Relaxed structures from a DFT study of Mo(CH2CHCHCH2)2 adsorbed on Mo(110)

They can include metastable forms and reference structures, such as a clean host or a free molecule. Learned potentials proposed many of the starting structures, and made any amorphous part.

A slab (C8H12Mo65), relaxed in rev-vdW-DF2 with the first 32 atoms held:
85
Lattice="10.9074 0 0 -3.6358 10.2836 0 0 0 25" pbc="T T F"
Mo 0 0 6
Mo 2.727 0 6
Mo 5.454 0 6
Mo 8.181 0 6
Mo -0.909 2.571 6
Mo 1.818 2.571 6
Mo 4.545 2.571 6
Mo 7.272 2.571 6
Mo -1.818 5.142 6
Mo 0.909 5.142 6
Mo 3.636 5.142 6
Mo 6.363 5.142 6
Mo -2.727 7.713 6
Mo 0 7.713 6
Mo 2.727 7.713 6
Mo 5.454 7.713 6
Mo 0.909 1.285 8.226
Mo 3.636 1.285 8.226
Mo 6.363 1.285 8.226
Mo 9.089 1.285 8.226
Mo 0 3.856 8.226
Mo 2.727 3.856 8.226
Mo 5.454 3.856 8.226
Mo 8.181 3.856 8.226
Mo -0.909 6.427 8.226
Mo 1.818 6.427 8.226
Mo 4.545 6.427 8.226
Mo 7.272 6.427 8.226
Mo -1.818 8.998 8.226
Mo 0.909 8.998 8.226
Mo 3.636 8.998 8.226
Mo 6.363 8.998 8.226
Mo 3.637 5.164 10.446
Mo 7.259 10.247 10.437
Mo 2.716 0.008 10.47
Mo 5.45 0.009 10.468
Mo 1.816 2.582 10.459
Mo 4.538 2.592 10.457
Mo 7.268 2.567 10.473
Mo 10.002 2.551 10.463
Mo 9.083 5.127 10.467
Mo 0.915 5.167 10.466
Mo 6.352 5.154 10.451
Mo -2.715 7.697 10.475
Mo -0.002 7.723 10.465
Mo 2.745 7.717 10.45
Mo 5.456 7.708 10.466
Mo 4.546 10.27 10.458
Mo 0.9 1.263 12.646
Mo 6.354 1.296 12.581
Mo 9.123 1.28 12.649
Mo 2.743 3.862 12.623
Mo 5.452 3.856 12.612
Mo 8.073 3.878 12.598
Mo 1.815 6.408 12.647
Mo 4.533 6.426 12.594
Mo 7.255 6.431 12.6
Mo 0.967 9.019 12.578
Mo 3.65 9.014 12.607
Mo 6.371 9.022 12.6
Mo 3.648 1.27 12.738
Mo -0.085 3.864 12.732
Mo -0.866 6.43 12.733
Mo -1.802 9.014 12.659
C 9.331 3.046 14.399
C -0.199 9.88 14.4
Mo 1.651 2.501 14.527
H 8.389 3.586 14.735
C -0.536 5.248 14.687
C 0.455 6.312 14.676
H 0.679 9.24 14.712
H -1.136 9.344 14.738
H 9.277 2.005 14.811
H 1.515 5.955 14.794
C -0.334 3.78 14.858
H -1.555 5.561 14.995
C 3.565 0.918 15.095
H 4.604 1.26 15.2
H 0.26 7.18 15.314
H 0.127 3.443 15.825
H 0.926 0.166 15.898
C 2.733 1.359 16.183
C 1.386 1.035 16.374
H 3.186 2.106 16.846
H 0.869 1.43 17.25

A slab (C8H12Mo65), relaxed in rev-vdW-DF2 with the first 32 atoms held:
85
Lattice="10.9074 0 0 -3.6358 10.2836 0 0 0 25" pbc="T T F"
Mo 0 0 6
Mo 2.727 0 6
Mo 5.454 0 6
Mo 8.181 0 6
Mo -0.909 2.571 6
Mo 1.818 2.571 6
Mo 4.545 2.571 6
Mo 7.272 2.571 6
Mo -1.818 5.142 6
Mo 0.909 5.142 6
Mo 3.636 5.142 6
Mo 6.363 5.142 6
Mo -2.727 7.713 6
Mo 0 7.713 6
Mo 2.727 7.713 6
Mo 5.454 7.713 6
Mo 0.909 1.285 8.226
Mo 3.636 1.285 8.226
Mo 6.363 1.285 8.226
Mo 9.089 1.285 8.226
Mo 0 3.856 8.226
Mo 2.727 3.856 8.226
Mo 5.454 3.856 8.226
Mo 8.181 3.856 8.226
Mo -0.909 6.427 8.226
Mo 1.818 6.427 8.226
Mo 4.545 6.427 8.226
Mo 7.272 6.427 8.226
Mo -1.818 8.998 8.226
Mo 0.909 8.998 8.226
Mo 3.636 8.998 8.226
Mo 6.363 8.998 8.226
Mo 7.277 2.528 10.436
Mo 0.013 7.725 10.436
Mo 4.525 10.27 10.428
Mo 10.881 0.027 10.465
Mo 1.809 2.582 10.479
Mo 4.549 2.568 10.46
Mo 9.975 2.563 10.458
Mo -1.817 5.148 10.465
Mo 3.624 5.146 10.46
Mo 6.363 5.125 10.467
Mo 0.914 5.166 10.458
Mo -2.717 7.724 10.465
Mo 2.726 7.703 10.476
Mo 5.465 7.7 10.478
Mo -0.911 10.281 10.461
Mo 1.814 10.272 10.468
Mo 0.983 1.276 12.602
Mo 3.639 1.279 12.619
Mo 6.383 1.265 12.581
Mo 2.772 3.811 12.622
Mo 5.426 3.829 12.576
Mo 8.14 3.835 12.624
Mo 1.785 6.423 12.637
Mo 4.561 6.447 12.648
Mo -1.797 9.01 12.587
Mo 0.89 8.982 12.598
Mo 3.622 8.996 12.598
Mo 6.294 9.037 12.601
Mo 0.019 3.87 12.716
Mo -0.94 6.44 12.667
Mo 9.089 1.282 12.787
Mo 7.223 6.479 12.814
C 1.433 4.354 14.486
Mo 9.08 5.035 14.503
C -0.029 2.282 14.555
C 6.763 7.898 14.601
H 0.934 1.691 14.698
C 6.077 6.607 14.697
H 6.03 8.752 14.686
H 2.332 3.716 14.757
H 4.947 6.642 14.784
C 9.659 1.532 14.922
C 0.135 3.716 14.868
H 1.553 5.355 14.948
H 7.629 8.081 15.247
H 6.145 4.542 15.304
H 8.879 2.125 15.427
C 6.715 5.479 15.355
H 9.855 0.599 15.463
H -0.365 4.09 15.816
C 7.794 5.521 16.278
H 8.139 6.499 16.638
H 7.857 4.71 17.01

A slab (C8H12Mo65), relaxed in rev-vdW-DF2 with the first 32 atoms held:
85
Lattice="10.9074 0 0 -3.6358 10.2836 0 0 0 25" pbc="T T F"
Mo 0 0 6
Mo 2.727 0 6
Mo 5.454 0 6
Mo 8.181 0 6
Mo -0.909 2.571 6
Mo 1.818 2.571 6
Mo 4.545 2.571 6
Mo 7.272 2.571 6
Mo -1.818 5.142 6
Mo 0.909 5.142 6
Mo 3.636 5.142 6
Mo 6.363 5.142 6
Mo -2.727 7.713 6
Mo 0 7.713 6
Mo 2.727 7.713 6
Mo 5.454 7.713 6
Mo 0.909 1.285 8.226
Mo 3.636 1.285 8.226
Mo 6.363 1.285 8.226
Mo 9.089 1.285 8.226
Mo 0 3.856 8.226
Mo 2.727 3.856 8.226
Mo 5.454 3.856 8.226
Mo 8.181 3.856 8.226
Mo -0.909 6.427 8.226
Mo 1.818 6.427 8.226
Mo 4.545 6.427 8.226
Mo 7.272 6.427 8.226
Mo -1.818 8.998 8.226
Mo 0.909 8.998 8.226
Mo 3.636 8.998 8.226
Mo 6.363 8.998 8.226
Mo 4.549 2.571 10.426
Mo 0.92 5.138 10.448
Mo 6.35 5.113 10.404
Mo 9.085 5.137 10.449
Mo -2.705 7.712 10.436
Mo 4.549 10.281 10.442
Mo 2.728 0.015 10.467
Mo 5.463 0.009 10.482
Mo -0.9 2.571 10.496
Mo 1.821 2.579 10.464
Mo 7.27 2.56 10.468
Mo 3.637 5.133 10.469
Mo 0.009 7.741 10.453
Mo 2.716 7.714 10.465
Mo 5.439 7.724 10.453
Mo -3.629 10.277 10.486
Mo 3.609 1.24 12.619
Mo 6.413 1.304 12.572
Mo 2.675 3.848 12.605
Mo -0.806 6.364 12.607
Mo 1.85 6.427 12.638
Mo 4.479 6.432 12.63
Mo 7.162 6.462 12.557
Mo 3.66 9.002 12.622
Mo 6.263 9.033 12.611
Mo 9.169 1.287 12.651
Mo 0.066 3.772 12.662
Mo 5.455 3.885 12.658
Mo 8.177 3.946 12.729
Mo -1.876 8.87 12.745
Mo 0.94 9.005 12.657
Mo 0.993 1.165 12.767
C 9.258 3.052 14.482
Mo 8.56 6.516 14.45
C 4.009 0.254 14.596
C 6.761 3.352 14.666
C -2.146 10.149 14.714
C 2.643 0.77 14.769
H 9.129 1.976 14.798
H 0.509 9.44 14.805
H 6.726 2.255 14.858
H -0.674 3.414 14.883
C 8.105 3.938 14.861
C 5.521 4.079 14.902
H 0.54 0.303 15.071
C -1.999 8.694 15.066
H 4.778 0.799 15.159
H 5.629 5.1 15.288
H 2.528 1.676 15.374
H 4.722 3.514 15.394
H -2.917 8.362 15.62
H 8.235 4.646 15.723
H -1.095 8.518 15.675

A slab (C8H12Mo65), relaxed in rev-vdW-DF2 with the first 32 atoms held:
85
Lattice="10.9074 0 0 -3.6358 10.2836 0 0 0 25" pbc="T T F"
Mo 0 0 6
Mo 2.727 0 6
Mo 5.454 0 6
Mo 8.181 0 6
Mo -0.909 2.571 6
Mo 1.818 2.571 6
Mo 4.545 2.571 6
Mo 7.272 2.571 6
Mo -1.818 5.142 6
Mo 0.909 5.142 6
Mo 3.636 5.142 6
Mo 6.363 5.142 6
Mo -2.727 7.713 6
Mo 0 7.713 6
Mo 2.727 7.713 6
Mo 5.454 7.713 6
Mo 0.909 1.285 8.226
Mo 3.636 1.285 8.226
Mo 6.363 1.285 8.226
Mo 9.089 1.285 8.226
Mo 0 3.856 8.226
Mo 2.727 3.856 8.226
Mo 5.454 3.856 8.226
Mo 8.181 3.856 8.226
Mo -0.909 6.427 8.226
Mo 1.818 6.427 8.226
Mo 4.545 6.427 8.226
Mo 7.272 6.427 8.226
Mo -1.818 8.998 8.226
Mo 0.909 8.998 8.226
Mo 3.636 8.998 8.226
Mo 6.363 8.998 8.226
Mo 0.001 0.029 10.43
Mo 3.616 5.118 10.429
Mo 2.721 0.005 10.452
Mo 8.187 0.027 10.467
Mo -0.904 2.579 10.465
Mo 1.821 2.568 10.464
Mo 4.565 2.556 10.482
Mo 7.282 2.569 10.46
Mo 0.903 5.132 10.458
Mo 6.354 5.148 10.458
Mo 9.086 5.146 10.469
Mo -2.721 7.715 10.467
Mo 0.015 7.709 10.464
Mo 2.729 7.69 10.464
Mo 5.445 7.724 10.454
Mo 1.821 10.269 10.48
Mo 0.901 1.281 12.603
Mo 3.626 1.289 12.604
Mo 9.097 1.263 12.65
Mo 0.051 3.826 12.595
Mo 5.465 3.82 12.586
Mo 2.725 3.876 12.598
Mo 8.171 3.926 12.615
Mo -0.914 6.385 12.629
Mo -1.81 9.029 12.579
Mo 0.822 9.005 12.603
Mo 6.388 9.02 12.601
Mo 1.849 6.41 12.657
Mo 4.58 6.363 12.651
Mo 7.309 6.476 12.712
Mo 3.575 8.993 12.735
Mo 6.416 1.294 12.756
C 2.101 8.178 14.4
C 8.452 5.747 14.477
Mo 5.336 7.603 14.532
C 6.784 0.087 14.703
C 7.772 1.157 14.682
H -1.356 5.969 14.671
H 1.163 8.726 14.734
H 8.835 0.803 14.792
H 2.039 7.136 14.809
H 8.279 4.723 14.889
C 3.35 8.9 14.863
H 5.766 0.399 15.018
C 7.635 6.806 15.163
H 7.578 2.032 15.31
H 5.581 4.837 15.356
H -2.675 7.704 15.352
H 3.814 8.543 15.83
C 5.519 5.717 16
C 6.594 6.606 16.136
H 4.762 5.673 16.786
H 6.578 7.312 16.975

A slab (C8H12Mo65), relaxed in rev-vdW-DF2 with the first 32 atoms held:
85
Lattice="10.9074 0 0 -3.6358 10.2836 0 0 0 25" pbc="T T F"
Mo 0 0 6
Mo 2.727 0 6
Mo 5.454 0 6
Mo 8.181 0 6
Mo -0.909 2.571 6
Mo 1.818 2.571 6
Mo 4.545 2.571 6
Mo 7.272 2.571 6
Mo -1.818 5.142 6
Mo 0.909 5.142 6
Mo 3.636 5.142 6
Mo 6.363 5.142 6
Mo -2.727 7.713 6
Mo 0 7.713 6
Mo 2.727 7.713 6
Mo 5.454 7.713 6
Mo 0.909 1.285 8.226
Mo 3.636 1.285 8.226
Mo 6.363 1.285 8.226
Mo 9.089 1.285 8.226
Mo 0 3.856 8.226
Mo 2.727 3.856 8.226
Mo 5.454 3.856 8.226
Mo 8.181 3.856 8.226
Mo -0.909 6.427 8.226
Mo 1.818 6.427 8.226
Mo 4.545 6.427 8.226
Mo 7.272 6.427 8.226
Mo -1.818 8.998 8.226
Mo 0.909 8.998 8.226
Mo 3.636 8.998 8.226
Mo 6.363 8.998 8.226
Mo 1.788 2.556 10.444
Mo 7.264 2.561 10.445
Mo -1.79 5.175 10.425
Mo 1.828 10.242 10.446
Mo 4.532 10.28 10.449
Mo 10.887 0.018 10.484
Mo -0.909 2.603 10.454
Mo 4.532 2.564 10.45
Mo 0.912 5.141 10.485
Mo 3.636 5.142 10.459
Mo 6.372 5.15 10.461
Mo 0.019 7.701 10.489
Mo 2.729 7.683 10.471
Mo 5.455 7.746 10.455
Mo 8.173 7.714 10.468
Mo -0.91 10.279 10.459
Mo 0.896 1.239 12.631
Mo 3.606 1.243 12.584
Mo 6.305 1.304 12.612
Mo 2.699 3.811 12.583
Mo -0.026 3.869 12.642
Mo 8.156 3.933 12.612
Mo -0.888 6.418 12.6
Mo 4.53 6.415 12.637
Mo 7.239 6.473 12.609
Mo -1.832 8.997 12.604
Mo 0.931 9.003 12.611
Mo 6.395 8.992 12.636
Mo 9.062 1.328 12.72
Mo 5.374 3.822 12.723
Mo 1.841 6.468 12.71
Mo 3.636 9.072 12.742
C -0.452 1.809 14.503
Mo 7.223 2.846 14.493
C 3.985 4.52 14.455
H 3.065 3.84 14.584
C 3.565 5.953 14.567
C 5.258 10.087 14.559
H 0.403 1.136 14.81
H 6.161 9.442 14.784
C 9.111 1.245 14.871
H -0.295 2.813 14.947
H 2.475 6.029 14.851
C 3.958 9.465 14.898
C 5.096 3.832 15.161
H 4.124 6.569 15.289
H 3.236 10.151 15.366
H 4.764 2.849 15.529
H 4.031 8.525 15.457
H 6.504 5.427 15.674
H 8.649 1.602 15.83
C 6.249 4.375 15.831
H 6.437 4.014 16.853

A slab (C8H12Mo65), relaxed in rev-vdW-DF2 with the first 32 atoms held:
85
Lattice="10.9074 0 0 -3.6358 10.2836 0 0 0 25" pbc="T T F"
Mo 0 0 6
Mo 2.727 0 6
Mo 5.454 0 6
Mo 8.181 0 6
Mo -0.909 2.571 6
Mo 1.818 2.571 6
Mo 4.545 2.571 6
Mo 7.272 2.571 6
Mo -1.818 5.142 6
Mo 0.909 5.142 6
Mo 3.636 5.142 6
Mo 6.363 5.142 6
Mo -2.727 7.713 6
Mo 0 7.713 6
Mo 2.727 7.713 6
Mo 5.454 7.713 6
Mo 0.909 1.285 8.226
Mo 3.636 1.285 8.226
Mo 6.363 1.285 8.226
Mo 9.089 1.285 8.226
Mo 0 3.856 8.226
Mo 2.727 3.856 8.226
Mo 5.454 3.856 8.226
Mo 8.181 3.856 8.226
Mo -0.909 6.427 8.226
Mo 1.818 6.427 8.226
Mo 4.545 6.427 8.226
Mo 7.272 6.427 8.226
Mo -1.818 8.998 8.226
Mo 0.909 8.998 8.226
Mo 3.636 8.998 8.226
Mo 6.363 8.998 8.226
Mo 4.547 2.612 10.436
Mo 3.647 5.146 10.445
Mo 8.169 7.693 10.421
Mo 2.718 0.001 10.451
Mo 5.46 0.01 10.474
Mo 8.192 0.009 10.455
Mo -0.897 2.559 10.486
Mo 1.832 2.568 10.462
Mo 7.274 2.564 10.462
Mo -1.811 5.141 10.45
Mo 0.931 5.122 10.476
Mo 6.356 5.146 10.464
Mo 0.003 7.706 10.461
Mo 2.725 7.706 10.463
Mo 5.448 7.724 10.477
Mo 7.268 10.26 10.468
Mo 3.677 1.298 12.62
Mo 6.401 1.319 12.606
Mo 9.095 1.334 12.65
Mo -0.031 3.891 12.61
Mo 5.456 3.869 12.605
Mo 8.188 3.865 12.606
Mo -0.923 6.413 12.594
Mo 1.835 6.435 12.629
Mo 4.609 6.417 12.624
Mo 7.335 6.406 12.585
Mo 6.365 8.946 12.606
Mo -1.817 8.977 12.634
Mo 0.916 8.953 12.709
Mo 3.615 9.025 12.697
Mo 0.88 1.259 12.758
Mo 2.745 3.848 12.76
Mo 2.787 0.035 14.465
C 4.603 7.981 14.492
C 10.443 1.003 14.626
C 1.091 2.997 14.561
C 2.094 8.172 14.583
H 0.145 3.619 14.705
H 4.522 6.86 14.689
H 2.036 7.051 14.742
C 0.88 1.573 14.891
H 9.597 1.709 14.852
C 2.317 3.721 14.929
C 3.413 8.735 14.867
H 5.542 8.33 14.959
C 0.878 8.901 15.031
H 10.293 0.037 15.124
H 3.086 3.13 15.447
H 2.145 4.69 15.412
H 3.489 9.589 15.545
H 0.171 8.233 15.555
H 1.148 9.787 15.654
H 1.444 1.188 15.793
